Relaxed structures from a DFT study of Ta(NMe2)5 adsorbed on hydroxylated anatase TiO2(001), with 4.7 terminal OH per nm²

They can include metastable forms and reference structures, such as a clean host or a free molecule. Learned potentials proposed many of the starting structures, and made any amorphous part.

A slab (C10H42N5O78TaTi36), relaxed in r2SCAN+rVV10 with the first 63 atoms held:
172
Lattice="11.3252 0 0 0 11.3252 0 0 0 36" pbc="T T F"
H 8.209 0.358 5
H 1.219 0.565 5.51
H 5.074 3.08 5.616
O 7.602 0.597 5.709
H 11.316 2.146 5.725
O 0.296 0.587 5.818
O 3.492 0.589 5.821
H 3.692 1.567 5.768
H 7.426 2.144 5.76
O 11.254 3.138 5.788
O 4.137 3.077 5.883
O 7.269 3.125 5.881
O 0.017 5.879 6.621
O 3.733 5.895 6.627
O 7.56 5.909 6.598
O 11.28 9.149 6.622
O 3.805 9.166 6.598
O 7.571 9.197 6.658
Ti 11.31 4.165 7.205
Ti 3.755 10.856 7.22
Ti 7.536 10.867 7.233
Ti 3.772 4.221 7.28
Ti 7.527 4.213 7.252
Ti 11.322 10.812 7.269
Ti -0.001 7.499 7.414
Ti 3.772 7.538 7.405
Ti 7.549 7.511 7.417
O 9.453 11.131 7.65
O 5.666 11.151 7.643
O 1.909 3.917 7.657
O 9.411 4.004 7.693
O 5.644 4.198 7.778
O 5.663 7.532 7.775
O 9.434 7.519 7.785
O 1.884 7.566 7.78
O 1.871 10.9 7.752
O 3.765 3.738 9.233
O 7.541 3.722 9.218
O 11.323 3.737 9.187
O 7.551 11.246 9.197
O 11.315 11.25 9.237
O 3.781 11.277 9.204
O 3.774 7.502 9.328
O 7.546 7.479 9.333
O 11.324 7.494 9.337
Ti 1.874 3.714 9.639
Ti 9.431 3.734 9.633
Ti 5.655 11.305 9.639
Ti 9.438 11.298 9.65
Ti 5.659 3.75 9.663
Ti 1.887 7.501 9.727
Ti 5.658 7.518 9.728
Ti 9.437 7.51 9.728
Ti 1.89 11.271 9.658
O 1.877 1.839 10.058
O 5.665 1.846 10.059
O 9.434 1.844 10.06
O 1.883 5.615 10.093
O 5.657 5.631 10.125
O 9.435 5.617 10.103
O 1.894 9.389 10.119
O 5.66 9.404 10.093
O 9.427 9.398 10.096
O 5.651 11.284 11.601
O 9.447 11.297 11.638
O 1.877 3.726 11.675
O 5.672 3.728 11.693
O 9.417 3.729 11.681
O 1.871 7.513 11.668
O 5.655 7.516 11.696
O 9.443 7.508 11.69
O 1.875 11.293 11.652
Ti 1.872 9.412 12.041
Ti 5.655 9.41 12.027
Ti 9.445 9.415 12.032
Ti 5.657 1.831 12.068
Ti 1.862 1.852 12.115
Ti 9.455 1.861 12.108
Ti 1.872 5.607 12.089
Ti 5.663 5.591 12.12
Ti 9.435 5.596 12.126
O 3.766 9.424 12.433
O 7.548 9.416 12.417
O 11.322 9.421 12.443
O 7.55 1.825 12.509
O 3.773 1.857 12.517
O 3.772 5.626 12.527
O 11.317 5.6 12.549
O 11.313 1.871 12.558
O 7.539 5.638 12.578
O 5.666 1.369 13.951
O 1.89 6.048 13.986
O 1.884 9.37 13.999
O 5.659 9.416 13.975
O 9.431 9.392 13.982
O 1.91 1.579 14.061
O 9.395 1.615 14.093
O 5.623 5.773 14.115
O 9.45 5.833 14.09
Ti 3.77 9.397 14.35
Ti 7.545 9.372 14.332
Ti 7.536 1.343 14.447
Ti 11.321 9.396 14.381
Ti 3.79 1.366 14.464
Ti 0.013 6.075 14.522
Ti 3.762 6.085 14.474
Ti 11.324 1.412 14.591
Ti 7.549 6.042 14.551
O 7.531 7.747 15.145
O 3.814 7.753 15.143
O 7.562 11.008 15.14
O 11.296 7.76 15.197
O 3.754 11.019 15.17
O 11.321 10.989 15.23
O 4.088 2.474 15.849
O 0.035 2.455 15.93
O 7.137 2.469 15.871
H 3.838 3.447 15.877
H 0.163 3.939 15.898
O 3.365 4.928 15.875
O 0.298 4.958 15.886
H 6.173 2.483 16.034
H 7.451 4.025 15.982
H 2.4 4.895 16.031
O 7.55 5.016 15.989
H 9.472 11.04 16.782
H 1.347 0.001 17.312
H 2.905 0.836 17.29
H 9.777 4.61 17.253
H 0.919 2.187 17.495
H 9.049 3.033 17.511
H 8.607 1.016 17.608
C 9.114 0.061 17.754
C 2.042 0.589 17.907
H 3.162 2.912 18.03
C 9.38 3.94 18.017
H 11.23 9.771 18.038
H 8.374 10.667 18.128
N 1.367 1.826 18.359
H 8.51 4.42 18.479
N 10.223 0.186 18.685
C 2.368 2.829 18.776
H 0.14 5.444 18.829
H 2.39 11.319 18.753
H 1.89 3.799 18.891
N 10.401 3.645 19.012
C 10.849 10.231 18.958
H 10.123 9.536 19.401
Ta 10.701 1.826 19.637
C 10.951 4.854 19.598
H 2.809 2.539 19.73
H 0.359 10.336 19.655
H 10.153 5.483 20.016
H 0.335 4.619 20.394
H 1.967 0.391 20.597
N 8.924 1.836 20.599
H 7.221 0.592 20.697
H 7.154 2.977 20.715
H 8.655 3.917 20.746
H 8.774 11.062 20.692
C 8.26 0.626 21.053
C 8.191 2.991 21.078
N 0.505 1.746 21.267
C 1.645 0.888 21.51
H 2.498 1.462 21.895
H 8.227 0.579 22.152
H 8.143 3.008 22.178
H 1.407 0.115 22.254
H 10.601 3.119 22.294
C 0.089 2.419 22.486
H 0.927 2.985 22.912
H 11.071 1.702 23.245
